Relaxed structures: Al0.0625Ga0.9375Sb/GaSb on GaSb(001)

Each layer is strained to the substrate's lattice, and an alloy is one quasirandom cell.

A superlattice of the two layers (Al2Ga46Sb48), relaxed in r2SCAN:
96
Lattice="8.6394 0 0 0 8.6394 0 0 0 36.6756" pbc="T T T"
Al 0 0 0.769
Ga 4.32 0 0.769
Ga 0 4.32 0.764
Ga 4.32 4.32 0.766
Sb 2.168 0 2.305
Sb 6.471 0 2.305
Sb 2.16 4.32 2.295
Sb 6.479 4.32 2.295
Ga 2.163 2.163 3.828
Ga 6.476 2.163 3.828
Ga 2.163 6.477 3.828
Ga 6.476 6.477 3.828
Sb 0 2.16 5.353
Sb 4.32 2.162 5.357
Sb 0 6.479 5.353
Sb 4.32 6.477 5.357
Ga 0 0 6.881
Ga 4.32 0 6.882
Ga 0 4.32 6.881
Ga 4.32 4.32 6.882
Sb 2.16 0 8.41
Sb 6.48 0 8.41
Sb 2.162 4.32 8.407
Sb 6.477 4.32 8.407
Ga 2.162 2.163 9.935
Ga 6.477 2.163 9.935
Ga 2.162 6.476 9.935
Ga 6.477 6.476 9.935
Sb 0 2.168 11.46
Sb 4.32 2.16 11.469
Sb 0 6.472 11.46
Sb 4.32 6.48 11.469
Al 0 0 12.997
Ga 4.32 0 13
Ga 0 4.32 12.996
Ga 4.32 4.32 12.998
Sb 2.167 0 14.534
Sb 6.472 0 14.534
Sb 2.16 4.32 14.526
Sb 6.479 4.32 14.526
Ga 2.163 2.163 16.058
Ga 6.476 2.163 16.058
Ga 2.163 6.477 16.058
Ga 6.476 6.477 16.058
Sb 0 2.16 17.582
Sb 4.32 2.163 17.588
Sb 0 6.479 17.582
Sb 4.32 6.476 17.588
Ga 0 0 19.11
Ga 4.32 0 19.112
Ga 0 4.32 19.111
Ga 4.32 4.32 19.116
Sb 2.159 0 20.639
Sb 6.48 0 20.639
Sb 2.159 4.32 20.64
Sb 6.481 4.32 20.64
Ga 2.159 2.16 22.166
Ga 6.48 2.16 22.166
Ga 2.159 6.48 22.166
Ga 6.48 6.48 22.166
Sb 0 2.16 23.693
Sb 4.32 2.16 23.693
Sb 0 6.48 23.693
Sb 4.32 6.48 23.693
Ga 0 0 25.22
Ga 4.32 0 25.219
Ga 0 4.32 25.219
Ga 4.32 4.32 25.219
Sb 2.16 0 26.747
Sb 6.48 0 26.747
Sb 2.16 4.32 26.747
Sb 6.48 4.32 26.747
Ga 2.16 2.16 28.275
Ga 6.48 2.16 28.275
Ga 2.16 6.48 28.275
Ga 6.48 6.48 28.275
Sb 0 2.16 29.803
Sb 4.32 2.159 29.802
Sb 0 6.48 29.803
Sb 4.32 6.48 29.802
Ga 0 0 31.332
Ga 4.32 0 31.332
Ga 0 4.32 31.332
Ga 4.32 4.32 31.329
Sb 2.16 0 32.859
Sb 6.479 0 32.859
Sb 2.162 4.32 32.856
Sb 6.477 4.32 32.856
Ga 2.162 2.162 34.383
Ga 6.477 2.162 34.383
Ga 2.162 6.477 34.383
Ga 6.477 6.477 34.383
Sb 0 2.167 35.907
Sb 4.32 2.16 35.915
Sb 0 6.472 35.907
Sb 4.32 6.48 35.915
